Relaxed surfaces of MgNi3O4 (Pm-3m)

Miller indices refer to the conventional cell with roughly a = 4.2 Å. A slab's termination, or an adsorbate's site, needn't be the most stable one. Unless it was free, the lattice is the bulk crystal's, which may come from another functional.

A (100) slab (6 Mg, 18 Ni and 24 O atoms), relaxed in r2SCAN with the first 16 atoms held:
48
Lattice="5.8912 0 0 0 5.8979 0 0 0 24.7402" pbc="T T F"
O 2.936 0 11.328
O 5.881 0 11.328
Ni 1.463 1.474 11.328
Ni 4.408 1.474 11.328
O 2.936 2.949 11.328
O 5.881 2.949 11.328
Ni 1.463 4.423 11.328
Ni 4.408 4.423 11.328
Ni 2.932 0 13.412
Mg 5.878 0 13.412
O 1.459 1.474 13.412
O 4.405 1.474 13.412
Mg 2.932 2.949 13.412
Ni 5.878 2.949 13.412
O 1.459 4.423 13.412
O 4.405 4.423 13.412
O 0 0 7.172
O 2.947 0 7.184
Ni 1.475 1.473 7.19
Ni 4.421 1.476 7.19
O 0.002 2.949 7.184
O 2.946 2.949 7.172
Ni 1.475 4.425 7.19
Ni 4.421 4.421 7.19
Ni 2.938 0 9.232
Mg 5.885 0 9.24
Mg 2.939 2.949 9.24
Ni 5.884 2.949 9.232
O 1.465 1.476 9.251
O 4.411 1.473 9.251
O 1.465 4.422 9.251
O 4.411 4.424 9.251
O 2.931 0 15.497
O 5.874 0 15.483
Ni 1.456 1.474 15.507
Ni 4.401 1.475 15.507
O 2.928 2.949 15.483
O 5.877 2.949 15.497
Ni 1.456 4.424 15.507
Ni 4.401 4.423 15.507
Ni 2.917 0 17.546
Mg 5.867 0 17.538
Mg 2.921 2.949 17.538
Ni 5.863 2.949 17.546
O 1.449 1.475 17.587
O 4.394 1.474 17.587
O 1.449 4.423 17.587
O 4.394 4.424 17.587
